Relaxed structures from a DFT study of interstitial O next to interstitial O in HfO2 (P21/c)

They can include metastable forms and reference structures, such as a clean host or a free molecule. Learned potentials proposed many of the starting structures, and made any amorphous part.

A periodic cell (Hf48O98, charge +2), relaxed in HSE06:
146
Lattice="-4.2463 10.3485 -5.2284 4.2463 10.3485 5.2284 11.134 -5.1742 -5.2284" pbc="T T T"
Hf 7.776 7.553 -8.923
O 6.2 6.413 -7.951
O 6.642 3.894 -7.7
O 6.682 9.102 -7.741
O 8.516 1.69 -7.155
O 3.412 6.884 -7.056
O 9.284 4.545 -6.979
O 8.433 7.007 -6.989
Hf -0.026 7.958 -6.766
Hf 5.12 7.984 -6.758
Hf 5.045 2.799 -6.698
Hf 7.34 0.21 -6.298
Hf 2.23 5.402 -6.34
Hf 7.313 5.413 -6.309
Hf 2.238 10.547 -6.332
Hf 7.337 10.569 -6.319
O -1.154 9.551 -6.076
O 9.054 -0.873 -6.01
O 3.914 4.305 -6.013
O 3.935 9.462 -6.022
O 9.087 9.51 -6.045
O 8.822 3.928 -5.744
O 10.901 -3.825 -5.331
O 5.767 1.332 -5.328
O 10.916 1.326 -5.341
O 0.67 6.457 -5.348
O 5.773 6.505 -5.345
O 10.869 6.503 -5.339
O 0.644 11.66 -5.333
O 5.771 11.679 -5.338
O 10.967 11.673 -5.307
O 6.205 3.855 -5.094
O 1.122 8.997 -5.137
O 6.256 9.019 -5.119
O -1.666 7.524 -4.86
O 8.112 0.925 -4.462
O 8.122 6.049 -4.477
O 2.959 6.045 -4.428
O -2.188 11.145 -4.359
O 2.961 11.225 -4.442
O 8.086 11.231 -4.433
Hf -0.377 10.231 -4.201
Hf 9.798 -0.213 -4.133
Hf 4.665 4.959 -4.12
Hf 9.836 4.975 -4.059
Hf 4.686 10.134 -4.141
Hf 9.767 10.104 -4.147
Hf 9.75 15.343 -4.143
Hf 6.9 2.386 -3.693
Hf 12.033 2.373 -3.695
Hf 6.901 7.531 -3.711
Hf 1.805 7.555 -3.717
Hf 12.045 7.569 -3.699
O -1.586 8.364 -3.708
Hf 1.808 12.725 -3.699
Hf 6.891 12.726 -3.701
Hf 11.75 12.767 -3.635
O 8.606 -1.688 -3.403
O 3.498 3.443 -3.406
O 8.596 3.513 -3.358
O 3.492 8.644 -3.411
O 8.615 8.623 -3.423
O -1.618 13.775 -3.439
O 3.476 13.842 -3.377
O 8.615 13.809 -3.403
O 5.335 1.253 -2.719
O 10.463 1.269 -2.731
O 0.212 6.399 -2.725
O 5.329 6.432 -2.728
O 10.475 6.445 -2.715
O 0.216 11.621 -2.733
O 5.315 11.605 -2.729
O 10.371 11.588 -2.708
O 5.335 16.791 -2.732
O 0.635 9.064 -2.56
O 5.8 -1.265 -2.504
O 0.716 3.894 -2.503
O 5.804 3.915 -2.49
O 10.939 3.928 -2.496
O 5.809 9.084 -2.503
O 10.928 9.1 -2.503
O 0.676 14.262 -2.514
O 5.799 14.271 -2.5
O 2.544 17.13 -1.88
O 2.507 1.721 -1.78
O 7.659 1.691 -1.828
O 12.775 1.717 -1.817
O 2.506 6.892 -1.815
O 7.667 6.853 -1.85
O 12.789 6.897 -1.83
O 2.517 12.047 -1.817
O 7.608 12.062 -1.798
Hf -0.827 7.843 -1.553
Hf -0.889 2.812 -1.516
Hf 4.247 2.798 -1.532
Hf 9.357 2.803 -1.513
Hf 4.228 7.975 -1.523
Hf 9.354 7.981 -1.524
Hf -0.926 13.134 -1.527
Hf 4.233 13.134 -1.526
Hf 1.308 15.671 -1.17
Hf 1.326 0.212 -1.079
Hf 1.371 5.367 -1.071
Hf 6.468 5.386 -1.088
Hf 11.586 5.407 -1.085
Hf 6.446 10.543 -1.086
Hf 1.306 10.554 -1.095
O 3.071 4.303 -0.806
O 8.165 4.274 -0.768
O 13.29 4.31 -0.802
O 3.015 9.457 -0.793
O 8.169 9.46 -0.794
O 3.036 14.628 -0.732
O 4.885 6.496 -0.114
O 10.009 6.518 -0.115
O 4.883 11.66 -0.109
O 5.368 3.824 0.114
O 0.243 3.853 0.112
O 10.495 3.853 0.117
O 0.18 9.024 0.087
O 5.344 9.012 0.114
O 10.498 9.033 0.112
O 5.409 14.143 0.111
O 0.264 14.212 0.111
O 0.183 19.39 0.141
O 2.081 6.043 0.805
O 7.211 6.065 0.769
O 12.32 6.079 0.784
O 2.067 11.241 0.783
O 7.205 11.196 0.808
O 2.246 16.562 0.808
Hf 3.798 4.951 1.076
Hf 8.922 4.97 1.088
Hf 3.781 10.139 1.081
Hf 8.92 10.123 1.096
Hf 3.959 15.216 1.093
Hf 6.016 7.535 1.516
Hf 11.136 7.568 1.529
Hf 6.049 12.672 1.542
O 2.602 8.647 1.827
O 7.729 8.624 1.821
O 2.595 13.908 1.835
O 4.435 6.419 2.506
O 4.443 11.6 2.505
O 4.926 9.081 2.751
Hf 3.342 7.988 3.699

A periodic cell (Hf48O98, charge +1, net moment 1 μB), relaxed in HSE06:
146
Lattice="-4.2463 10.3485 -5.2284 4.2463 10.3485 5.2284 11.134 -5.1742 -5.2284" pbc="T T T"
Hf 7.779 7.541 -8.939
O 6.199 6.441 -7.946
O 6.648 9.158 -7.754
O 6.659 3.914 -7.705
O 8.803 6.218 -7.254
O 8.622 1.542 -7.179
O 3.391 6.896 -7.039
Hf 5.082 2.788 -6.756
Hf -0.013 7.977 -6.763
Hf 5.092 8.019 -6.764
O 8.171 7.397 -6.692
Hf 7.338 0.178 -6.308
Hf 2.211 5.392 -6.325
Hf 7.114 5.417 -6.27
Hf 2.219 10.575 -6.329
Hf 7.352 10.584 -6.322
O 9.139 9.598 -6.059
O 9.06 -0.906 -6.004
O 8.848 4.125 -5.981
O 3.92 4.3 -6.023
O -1.223 9.427 -6.002
O 3.925 9.483 -6.022
O 10.956 1.263 -5.363
O 5.791 1.35 -5.355
O 8.639 2.905 -5.439
O 0.643 6.51 -5.352
O 0.654 11.669 -5.356
O 10.888 -3.863 -5.335
O 5.677 6.543 -5.306
O 10.856 6.489 -5.335
O 5.776 11.683 -5.342
O 10.911 11.693 -5.338
O 6.195 3.893 -5.094
O 1.116 9.028 -5.116
O 6.261 9.03 -5.125
O 8.074 6.018 -4.467
O -2.123 11.294 -4.543
O 8.057 0.81 -4.392
O 2.936 6.045 -4.429
O 2.975 11.236 -4.442
O 8.08 11.227 -4.423
Hf -0.463 10.142 -4.155
Hf 9.803 -0.22 -4.138
Hf 4.626 4.958 -4.099
Hf 4.686 10.137 -4.143
Hf 9.797 10.154 -4.142
Hf 9.796 15.297 -4.144
Hf 9.836 5.029 -4.044
Hf 6.925 2.386 -3.706
Hf 12.027 2.368 -3.714
Hf 6.904 7.549 -3.701
Hf 1.798 7.562 -3.725
Hf 12.048 7.563 -3.693
Hf 1.79 12.71 -3.702
Hf 6.892 12.724 -3.701
Hf 12.024 12.719 -3.721
O 8.611 -1.72 -3.413
O 3.458 3.475 -3.391
O 3.502 8.638 -3.413
O 8.629 8.625 -3.437
O -1.637 13.757 -3.373
O 3.482 13.827 -3.388
O 8.608 13.806 -3.416
O 8.567 3.599 -3.296
O -1.668 8.693 -3.339
O 10.44 1.306 -2.753
O 5.345 1.268 -2.749
O 0.228 6.426 -2.749
O 5.329 6.425 -2.712
O 10.461 6.447 -2.712
O 0.245 11.598 -2.734
O 5.323 11.6 -2.728
O 10.471 11.615 -2.728
O 5.328 16.783 -2.732
O 5.801 -1.25 -2.502
O 0.678 3.913 -2.497
O 5.787 3.906 -2.486
O 10.94 3.944 -2.495
O 0.695 9.071 -2.499
O 5.815 9.08 -2.507
O 10.93 9.088 -2.493
O 0.665 14.259 -2.478
O 5.805 14.265 -2.5
O 2.539 1.668 -1.869
O 7.658 1.716 -1.83
O 12.749 1.748 -1.822
O 2.525 6.864 -1.82
O 7.659 6.862 -1.84
O 12.776 6.883 -1.818
O 2.529 12.044 -1.809
O 7.635 12.05 -1.825
O 2.532 17.216 -1.848
Hf -0.788 7.837 -1.596
Hf -0.885 2.792 -1.519
Hf 4.239 2.777 -1.528
Hf 9.368 2.814 -1.501
Hf 4.236 7.964 -1.524
Hf 9.348 7.982 -1.52
Hf 4.234 13.149 -1.525
Hf -0.871 13.172 -1.496
Hf 1.334 0.214 -1.103
Hf 1.383 5.345 -1.082
Hf 6.457 5.378 -1.078
Hf 11.601 5.396 -1.062
Hf 1.333 10.56 -1.096
Hf 6.45 10.558 -1.092
Hf 1.341 15.753 -1.095
O 3.056 4.25 -0.759
O 8.161 4.281 -0.756
O 13.306 4.296 -0.79
O 3.026 9.449 -0.794
O 8.171 9.471 -0.806
O 3.037 14.631 -0.788
O 4.88 6.49 -0.104
O 10.018 6.511 -0.115
O 4.88 11.669 -0.114
O 0.261 3.794 0.123
O 5.371 3.836 0.134
O 10.492 3.85 0.118
O 0.125 9.01 0.093
O 5.355 9.015 0.103
O 10.481 9.019 0.111
O 0.245 14.179 0.116
O 5.358 14.189 0.109
O 0.24 19.371 0.118
O 2.112 16.445 0.749
O 2.09 6.027 0.821
O 12.333 6.05 0.809
O 7.213 6.073 0.783
O 2.053 11.218 0.793
O 7.215 11.242 0.768
Hf 3.8 4.938 1.112
Hf 8.914 4.964 1.095
Hf 3.784 10.129 1.08
Hf 8.918 10.143 1.083
Hf 3.796 15.301 1.065
Hf 6.018 7.547 1.522
Hf 11.141 7.549 1.53
Hf 6.012 12.708 1.519
O 2.592 8.644 1.809
O 7.725 8.663 1.818
O 2.606 13.827 1.824
O 4.447 6.427 2.504
O 4.438 11.603 2.496
O 4.911 9.085 2.715
Hf 3.351 7.978 3.694

A periodic cell (Hf48O98, charge +2), relaxed in DD-r2SCAN (22% exact exchange):
146
Lattice="-4.2408 10.328 -5.2028 4.2408 10.328 5.2028 11.0645 -5.164 -5.2028" pbc="T T T"
Hf 7.709 7.541 -8.88
O 6.139 6.4 -7.907
O 6.592 3.889 -7.665
O 6.632 9.086 -7.708
O 8.449 1.695 -7.113
O 9.226 4.553 -6.957
O 3.359 6.892 -7.001
O 8.36 7.007 -6.94
Hf 5.002 2.791 -6.664
Hf -0.048 7.937 -6.732
Hf 5.076 7.965 -6.724
Hf 7.283 0.207 -6.268
Hf 2.198 5.387 -6.311
Hf 7.256 5.4 -6.279
Hf 2.203 10.522 -6.299
Hf 7.281 10.544 -6.289
O -1.164 9.538 -6.054
O 9.003 -0.855 -5.994
O 3.894 4.319 -6.004
O 3.91 9.464 -6.009
O 9.039 9.511 -6.033
O 8.766 3.929 -5.723
O 10.824 -3.817 -5.299
O 5.716 1.331 -5.298
O 10.839 1.326 -5.311
O 0.646 6.447 -5.321
O 5.721 6.493 -5.313
O 10.791 6.49 -5.309
O 0.616 11.639 -5.302
O 10.893 11.65 -5.278
O 5.721 11.657 -5.307
O 6.164 3.846 -5.072
O 1.1 8.977 -5.113
O 6.215 8.999 -5.099
O -1.672 7.509 -4.84
O 8.047 0.909 -4.425
O 2.913 6.007 -4.385
O 8.056 6.023 -4.44
O 2.918 11.182 -4.401
O 8.019 11.189 -4.394
O -2.205 11.107 -4.323
Hf -0.395 10.21 -4.171
Hf 9.738 -0.21 -4.112
Hf 4.63 4.952 -4.099
Hf 4.651 10.116 -4.121
Hf 9.708 10.087 -4.127
Hf 9.692 15.314 -4.121
Hf 9.774 4.968 -4.037
Hf 6.851 2.384 -3.674
Hf 11.96 2.372 -3.678
Hf 1.782 7.541 -3.701
Hf 6.854 7.52 -3.693
Hf 11.972 7.556 -3.681
O -1.583 8.346 -3.69
Hf 1.784 12.702 -3.682
Hf 6.845 12.704 -3.683
Hf 11.683 12.744 -3.619
O 8.566 -1.704 -3.403
O 3.485 3.413 -3.408
O 8.554 3.489 -3.353
O 3.479 8.604 -3.414
O 8.577 8.587 -3.424
O -1.609 13.728 -3.439
O 3.461 13.796 -3.378
O 8.579 13.759 -3.405
O 5.293 1.247 -2.701
O 10.396 1.265 -2.713
O 0.196 6.385 -2.711
O 5.287 6.417 -2.71
O 10.409 6.431 -2.697
O 0.2 11.596 -2.714
O 5.275 11.579 -2.711
O 10.309 11.564 -2.691
O 5.294 16.755 -2.716
O 5.767 -1.261 -2.494
O 0.71 3.888 -2.496
O 5.771 3.909 -2.481
O 10.884 3.922 -2.488
O 0.631 9.046 -2.549
O 5.778 9.068 -2.496
O 10.872 9.085 -2.494
O 0.668 14.234 -2.507
O 5.769 14.244 -2.493
O 2.517 17.105 -1.867
O 2.475 1.734 -1.755
O 7.599 1.706 -1.8
O 12.691 1.734 -1.79
O 2.471 6.9 -1.788
O 7.609 6.858 -1.825
O 12.707 6.901 -1.803
O 2.485 12.041 -1.792
O 7.55 12.059 -1.771
Hf -0.889 2.803 -1.508
Hf 4.22 2.787 -1.523
Hf 9.307 2.794 -1.504
Hf -0.829 7.831 -1.542
Hf 4.203 7.955 -1.516
Hf 9.304 7.962 -1.515
Hf -0.926 13.105 -1.519
Hf 4.208 13.105 -1.519
Hf 1.297 15.638 -1.165
Hf 1.312 0.208 -1.073
Hf 1.358 5.354 -1.068
Hf 6.429 5.372 -1.084
Hf 11.524 5.392 -1.079
Hf 1.295 10.531 -1.09
Hf 6.409 10.519 -1.082
O 3.065 4.314 -0.821
O 8.136 4.285 -0.781
O 13.237 4.321 -0.815
O 3.01 9.458 -0.807
O 8.139 9.461 -0.807
O 3.028 14.611 -0.742
O 4.852 6.485 -0.109
O 9.953 6.507 -0.11
O 4.851 11.64 -0.104
O 0.247 3.842 0.107
O 5.346 3.815 0.109
O 10.45 3.843 0.112
O 0.182 9.005 0.083
O 5.323 8.993 0.107
O 10.451 9.013 0.109
O 5.389 14.114 0.104
O 0.268 14.181 0.108
O 0.188 19.349 0.136
O 2.056 6.011 0.818
O 7.164 6.036 0.778
O 12.246 6.044 0.801
O 2.045 11.202 0.796
O 7.155 11.153 0.821
O 2.234 16.526 0.805
Hf 3.781 4.944 1.072
Hf 8.881 4.964 1.082
Hf 3.766 10.122 1.076
Hf 8.879 10.106 1.092
Hf 3.944 15.19 1.085
Hf 5.987 7.523 1.505
Hf 11.083 7.556 1.522
Hf 6.021 12.649 1.533
O 2.606 8.611 1.8
O 7.706 8.59 1.796
O 2.593 13.871 1.815
O 4.411 6.405 2.497
O 4.419 11.576 2.498
O 4.915 9.064 2.732
Hf 3.337 7.968 3.681

A periodic cell (Hf48O98, charge +1, net moment 1 μB), relaxed in DD-r2SCAN (22% exact exchange):
146
Lattice="-4.2408 10.328 -5.2028 4.2408 10.328 5.2028 11.0645 -5.164 -5.2028" pbc="T T T"
Hf 7.712 7.531 -8.894
O 6.144 6.428 -7.9
O 6.613 3.909 -7.667
O 6.602 9.143 -7.72
O 8.746 6.218 -7.204
O 8.551 1.556 -7.134
O 3.342 6.906 -6.985
Hf 5.041 2.782 -6.72
Hf -0.03 7.961 -6.729
Hf 5.051 8.003 -6.729
O 8.103 7.391 -6.638
Hf 7.285 0.18 -6.278
Hf 2.182 5.382 -6.294
Hf 2.19 10.553 -6.296
Hf 7.299 10.561 -6.291
Hf 7.062 5.405 -6.236
O 9.011 -0.885 -5.988
O 3.901 4.318 -6.013
O -1.22 9.43 -5.989
O 3.905 9.487 -6.008
O 9.09 9.597 -6.045
O 8.789 4.117 -5.949
O 8.578 2.901 -5.396
O 10.813 -3.849 -5.302
O 10.881 1.266 -5.332
O 5.744 1.352 -5.322
O 0.62 6.503 -5.322
O 5.63 6.532 -5.274
O 10.783 6.48 -5.304
O 0.63 11.651 -5.324
O 5.728 11.662 -5.309
O 10.836 11.674 -5.306
O 6.153 3.884 -5.068
O 1.103 9.011 -5.094
O 6.223 9.012 -5.104
O -2.137 11.261 -4.507
O 7.998 0.804 -4.357
O 2.894 6.014 -4.388
O 8.013 5.996 -4.431
O 2.935 11.196 -4.4
O 8.015 11.185 -4.382
Hf 9.746 -0.212 -4.117
Hf 4.594 4.954 -4.076
Hf -0.47 10.13 -4.134
Hf 4.654 10.122 -4.12
Hf 9.74 10.138 -4.12
Hf 9.739 15.272 -4.121
Hf 9.777 5.023 -4.022
Hf 6.878 2.388 -3.683
Hf 11.956 2.37 -3.695
Hf 6.86 7.541 -3.683
Hf 1.779 7.552 -3.707
Hf 11.977 7.553 -3.674
Hf 1.77 12.691 -3.682
Hf 6.848 12.703 -3.682
Hf 11.954 12.699 -3.701
O 8.575 -1.732 -3.411
O 3.448 3.449 -3.393
O 3.49 8.602 -3.413
O 8.593 8.591 -3.436
O -1.631 13.718 -3.365
O 3.471 13.782 -3.387
O 8.574 13.759 -3.416
O 8.523 3.586 -3.281
O -1.661 8.671 -3.333
O 5.306 1.265 -2.729
O 10.375 1.305 -2.734
O 0.216 6.413 -2.732
O 5.291 6.413 -2.693
O 10.397 6.435 -2.692
O 0.232 11.575 -2.715
O 5.285 11.577 -2.708
O 10.405 11.593 -2.708
O 5.291 16.751 -2.713
O 5.773 -1.242 -2.494
O 0.674 3.91 -2.49
O 5.757 3.903 -2.474
O 10.888 3.94 -2.486
O 0.69 9.057 -2.49
O 5.787 9.067 -2.498
O 10.877 9.075 -2.486
O 0.66 14.233 -2.471
O 5.778 14.242 -2.492
O 2.508 1.687 -1.843
O 7.604 1.732 -1.801
O 12.668 1.767 -1.793
O 2.495 6.872 -1.793
O 7.605 6.869 -1.813
O 12.696 6.891 -1.791
O 2.498 12.043 -1.78
O 7.578 12.051 -1.796
O 2.501 17.204 -1.823
Hf -0.788 7.825 -1.587
Hf -0.883 2.787 -1.511
Hf 4.215 2.771 -1.518
Hf 9.321 2.808 -1.489
Hf 4.214 7.947 -1.515
Hf 9.302 7.966 -1.511
Hf -0.873 13.142 -1.489
Hf 4.212 13.122 -1.516
Hf 1.323 0.214 -1.098
Hf 1.371 5.335 -1.077
Hf 6.423 5.367 -1.07
Hf 11.542 5.384 -1.057
Hf 1.323 10.539 -1.09
Hf 6.415 10.536 -1.086
Hf 1.33 15.72 -1.089
O 3.052 4.263 -0.77
O 8.133 4.294 -0.763
O 13.254 4.311 -0.802
O 3.024 9.452 -0.806
O 8.146 9.476 -0.82
O 3.035 14.624 -0.802
O 4.85 6.481 -0.098
O 9.964 6.502 -0.108
O 4.85 11.651 -0.107
O 0.267 3.789 0.118
O 5.351 3.829 0.131
O 10.45 3.842 0.115
O 0.129 8.994 0.088
O 5.337 8.997 0.099
O 10.438 9.001 0.108
O 0.251 14.151 0.112
O 5.341 14.162 0.104
O 0.246 19.335 0.114
O 2.068 5.999 0.836
O 7.167 6.043 0.8
O 12.263 6.02 0.825
O 2.031 11.177 0.809
O 7.169 11.201 0.783
O 2.094 16.4 0.758
Hf 3.786 4.934 1.11
Hf 8.877 4.96 1.093
Hf 3.771 10.114 1.077
Hf 8.881 10.128 1.079
Hf 3.784 15.277 1.06
Hf 5.993 7.538 1.515
Hf 11.091 7.541 1.523
Hf 5.987 12.688 1.512
O 2.6 8.609 1.784
O 7.708 8.629 1.791
O 2.612 13.785 1.799
O 4.427 6.415 2.498
O 4.417 11.58 2.49
O 4.902 9.071 2.698
Hf 3.347 7.961 3.679

A periodic cell (Hf48O98, charge +2), relaxed in r2SCAN:
146
Lattice="-4.2421 10.3633 -5.2226 4.2421 10.3633 5.2226 11.0983 -5.1817 -5.2226" pbc="T T T"
Hf 7.74 7.564 -8.916
O 6.163 6.421 -7.94
O 6.627 3.904 -7.693
O 6.663 9.119 -7.735
O 8.482 1.697 -7.136
O 9.281 4.593 -6.974
O 3.38 6.915 -7.026
O 8.39 7.034 -6.964
Hf -0.031 7.968 -6.754
Hf 5.028 2.804 -6.69
Hf 5.101 7.997 -6.749
Hf 7.309 0.213 -6.296
Hf 2.213 5.41 -6.337
Hf 7.283 5.423 -6.304
Hf 2.218 10.563 -6.325
Hf 7.305 10.586 -6.315
O 9.067 9.545 -6.057
O -1.168 9.557 -6.07
O 9.032 -0.859 -6.02
O 3.911 4.332 -6.029
O 3.928 9.497 -6.036
O 8.789 3.933 -5.738
O 10.853 -3.828 -5.322
O 5.735 1.336 -5.321
O 10.87 1.33 -5.333
O 0.654 6.469 -5.344
O 5.741 6.515 -5.337
O 10.824 6.517 -5.328
O 0.622 11.677 -5.325
O 5.738 11.698 -5.33
O 10.917 11.693 -5.305
O 6.19 3.857 -5.089
O 1.115 9.007 -5.132
O 6.241 9.028 -5.117
O -1.693 7.529 -4.867
O 8.085 6.043 -4.456
O 8.073 0.91 -4.439
O 2.93 6.027 -4.401
O 2.933 11.218 -4.416
O 8.045 11.228 -4.409
O -2.199 11.153 -4.341
Hf -0.387 10.24 -4.185
Hf 9.768 -0.215 -4.127
Hf 4.649 4.962 -4.112
Hf 9.808 4.979 -4.053
Hf 4.671 10.146 -4.135
Hf 9.739 10.119 -4.141
Hf 9.721 15.362 -4.135
Hf 6.87 2.386 -3.69
Hf 11.992 2.374 -3.695
Hf 6.875 7.54 -3.71
Hf 1.792 7.563 -3.718
Hf 12.003 7.578 -3.697
O -1.602 8.413 -3.662
Hf 1.793 12.739 -3.698
Hf 6.865 12.743 -3.699
Hf 11.718 12.786 -3.639
O -1.61 13.778 -3.452
O 8.59 -1.711 -3.419
O 3.496 3.425 -3.422
O 8.577 3.5 -3.372
O 3.493 8.632 -3.431
O 8.599 8.617 -3.439
O 3.475 13.839 -3.396
O 8.601 13.808 -3.419
O 5.306 1.25 -2.714
O 10.42 1.269 -2.726
O 0.198 6.408 -2.725
O 5.301 6.438 -2.723
O 10.433 6.453 -2.709
O 0.199 11.636 -2.726
O 5.289 11.617 -2.724
O 10.334 11.602 -2.704
O 5.307 16.812 -2.729
O 0.648 9.079 -2.557
O 5.788 -1.266 -2.501
O 0.721 3.902 -2.502
O 5.792 3.922 -2.488
O 10.915 3.936 -2.495
O 5.799 9.099 -2.504
O 10.904 9.116 -2.502
O 0.678 14.283 -2.514
O 5.789 14.293 -2.501
O 2.527 17.167 -1.864
O 2.489 1.732 -1.763
O 7.621 1.714 -1.804
O 12.724 1.739 -1.796
O 2.484 6.922 -1.794
O 7.631 6.883 -1.829
O 12.741 6.926 -1.809
O 2.495 12.082 -1.797
O 7.574 12.099 -1.777
Hf -0.825 7.862 -1.551
Hf -0.887 2.819 -1.513
Hf 4.234 2.801 -1.527
Hf 9.333 2.809 -1.509
Hf 4.218 7.987 -1.521
Hf 9.33 7.994 -1.52
Hf -0.924 13.156 -1.522
Hf 4.222 13.154 -1.524
Hf 1.297 15.694 -1.169
Hf 1.311 0.213 -1.078
Hf 1.362 5.378 -1.074
Hf 6.444 5.395 -1.09
Hf 11.55 5.417 -1.085
Hf 1.298 10.571 -1.096
Hf 6.424 10.56 -1.089
O 3.071 4.326 -0.825
O 8.155 4.302 -0.789
O 13.264 4.336 -0.822
O 3.018 9.491 -0.814
O 8.157 9.493 -0.812
O 3.037 14.662 -0.753
O 4.861 6.508 -0.113
O 9.971 6.53 -0.112
O 4.859 11.679 -0.107
O 5.362 3.826 0.111
O 0.251 3.856 0.109
O 10.477 3.855 0.114
O 0.188 9.036 0.086
O 5.34 9.022 0.11
O 10.478 9.042 0.111
O 0.272 14.231 0.11
O 5.406 14.16 0.106
O 0.186 19.42 0.136
O 2.063 6.032 0.822
O 7.179 6.054 0.788
O 12.273 6.066 0.805
O 2.051 11.24 0.802
O 7.174 11.192 0.825
O 2.223 16.55 0.817
Hf 3.79 4.956 1.077
Hf 8.902 4.975 1.088
Hf 8.9 10.135 1.097
Hf 3.775 10.152 1.082
Hf 3.955 15.238 1.09
Hf 5.996 7.546 1.51
Hf 11.104 7.577 1.525
Hf 6.031 12.686 1.537
O 2.607 8.64 1.803
O 7.719 8.621 1.803
O 2.597 13.916 1.816
O 4.416 6.427 2.503
O 4.422 11.615 2.505
O 4.925 9.096 2.743
Hf 3.339 8.001 3.696

A periodic cell (Hf48O98, charge +1, net moment 1 μB), relaxed in r2SCAN:
146
Lattice="-4.2421 10.3633 -5.2226 4.2421 10.3633 5.2226 11.0983 -5.1817 -5.2226" pbc="T T T"
Hf 7.745 7.55 -8.927
O 6.167 6.449 -7.932
O 6.645 3.921 -7.696
O 6.631 9.178 -7.746
O 8.592 1.543 -7.17
O 8.779 6.234 -7.242
O 3.362 6.929 -7.01
Hf -0.017 7.993 -6.752
Hf 5.076 8.033 -6.753
Hf 5.064 2.798 -6.744
O 8.132 7.428 -6.657
Hf 7.304 0.178 -6.303
Hf 2.194 5.406 -6.318
Hf 7.091 5.423 -6.258
Hf 2.204 10.595 -6.324
Hf 7.324 10.603 -6.316
O 9.118 9.631 -6.069
O 9.037 -0.891 -6.012
O 8.835 4.156 -5.972
O 3.915 4.332 -6.037
O -1.215 9.461 -6.014
O 3.921 9.518 -6.033
O 10.913 1.267 -5.353
O 8.614 2.893 -5.417
O 10.843 -3.863 -5.325
O 5.763 1.356 -5.348
O 0.624 6.526 -5.342
O 10.814 6.501 -5.329
O 5.648 6.555 -5.296
O 0.638 11.691 -5.35
O 5.746 11.702 -5.33
O 10.865 11.716 -5.329
O 6.176 3.898 -5.087
O 1.116 9.042 -5.111
O 6.249 9.042 -5.121
O -2.131 11.298 -4.525
O 8.028 0.805 -4.374
O 2.908 6.036 -4.402
O 8.039 6.02 -4.442
O 2.952 11.236 -4.417
O 8.043 11.224 -4.396
Hf 9.779 -0.219 -4.132
Hf 4.612 4.968 -4.09
Hf -0.463 10.157 -4.148
Hf 4.672 10.151 -4.134
Hf 9.769 10.167 -4.134
Hf 9.768 15.321 -4.135
Hf 9.808 5.032 -4.044
Hf 6.905 2.394 -3.707
Hf 11.99 2.372 -3.711
Hf 1.783 7.574 -3.719
Hf 6.879 7.562 -3.699
Hf 12.009 7.572 -3.691
Hf 1.779 12.73 -3.699
Hf 6.867 12.742 -3.697
Hf 11.98 12.741 -3.72
O 8.597 -1.737 -3.426
O 3.459 3.461 -3.409
O 3.5 8.633 -3.427
O 8.614 8.622 -3.45
O -1.63 13.766 -3.381
O 3.483 13.83 -3.401
O 8.597 13.806 -3.431
O 8.535 3.611 -3.283
O -1.665 8.699 -3.347
O 5.323 1.272 -2.747
O 10.398 1.311 -2.747
O 0.215 6.436 -2.742
O 5.303 6.435 -2.705
O 10.421 6.455 -2.708
O 0.236 11.615 -2.731
O 5.297 11.616 -2.72
O 10.432 11.631 -2.72
O 5.303 16.808 -2.725
O 5.794 -1.245 -2.501
O 0.682 3.924 -2.497
O 5.778 3.919 -2.483
O 10.918 3.952 -2.494
O 0.696 9.091 -2.496
O 5.807 9.099 -2.505
O 10.908 9.105 -2.493
O 0.67 14.283 -2.477
O 5.799 14.292 -2.498
O 2.52 1.693 -1.849
O 7.629 1.736 -1.811
O 12.702 1.774 -1.798
O 2.505 6.896 -1.796
O 7.624 6.894 -1.816
O 12.729 6.913 -1.797
O 2.508 12.085 -1.786
O 7.6 12.092 -1.8
O 2.511 17.263 -1.824
Hf -0.793 7.86 -1.582
Hf -0.881 2.8 -1.514
Hf 4.231 2.785 -1.525
Hf 9.35 2.821 -1.49
Hf 4.228 7.979 -1.519
Hf 9.325 7.996 -1.517
Hf -0.87 13.191 -1.494
Hf 4.225 13.173 -1.519
Hf 1.326 0.221 -1.105
Hf 1.375 5.358 -1.084
Hf 6.436 5.39 -1.077
Hf 11.567 5.408 -1.065
Hf 1.328 10.579 -1.096
Hf 6.43 10.577 -1.092
Hf 1.332 15.779 -1.095
O 3.059 4.277 -0.776
O 8.151 4.307 -0.768
O 13.283 4.326 -0.807
O 3.033 9.487 -0.813
O 8.164 9.509 -0.825
O 3.041 14.675 -0.806
O 4.858 6.504 -0.1
O 9.983 6.524 -0.111
O 4.858 11.692 -0.11
O 0.271 3.799 0.121
O 5.367 3.841 0.133
O 10.477 3.855 0.119
O 0.145 9.022 0.095
O 5.354 9.027 0.102
O 10.465 9.031 0.111
O 0.254 14.199 0.114
O 5.355 14.211 0.108
O 0.249 19.402 0.115
O 2.075 6.019 0.841
O 12.29 6.041 0.829
O 7.183 6.062 0.806
O 2.039 11.216 0.813
O 7.185 11.239 0.789
O 2.097 16.456 0.768
Hf 3.795 4.946 1.115
Hf 8.897 4.972 1.099
Hf 3.781 10.144 1.082
Hf 8.901 10.159 1.085
Hf 3.792 15.325 1.069
Hf 6.002 7.558 1.52
Hf 11.113 7.561 1.528
Hf 5.996 12.727 1.516
O 2.602 8.639 1.789
O 7.721 8.657 1.796
O 2.612 13.832 1.805
O 4.43 6.436 2.505
O 4.419 11.62 2.497
O 4.913 9.103 2.71
Hf 3.351 7.995 3.693
